Relaxed crystal structures

LiPbI3 (P3m1), relaxed in r2SCAN+rVV10:
{"group": "P3m1", "cell": {"a": 4.58, "c": 10.623}, "sites": [["Pb", "1a", 0, 0, 0], ["I", "1b", "1/3", "2/3", 0.1791], ["Li", "1b", "1/3", "2/3", 0.4633], ["I", "1a", 0, 0, 0.5123], ["I", "1c", "2/3", "1/3", 0.8281]]}

PbIBr (P-3m1), relaxed in r2SCAN+rVV10:
{"group": "P-3m1", "cell": {"a": 4.486, "c": 13.285}, "sites": [["Pb", "2c", 0, 0, 0.2706], ["I", "2d", "1/3", "2/3", 0.1252], ["Br", "2d", "1/3", "2/3", 0.6086]]}

PbLa2I2 (P-3m1), relaxed in r2SCAN+rVV10:
{"group": "P-3m1", "cell": {"a": 4.645, "c": 10.863}, "sites": [["Pb", "1a", 0, 0, 0], ["La", "2d", "1/3", "2/3", 0.1666], ["I", "2d", "1/3", "2/3", 0.6537]]}
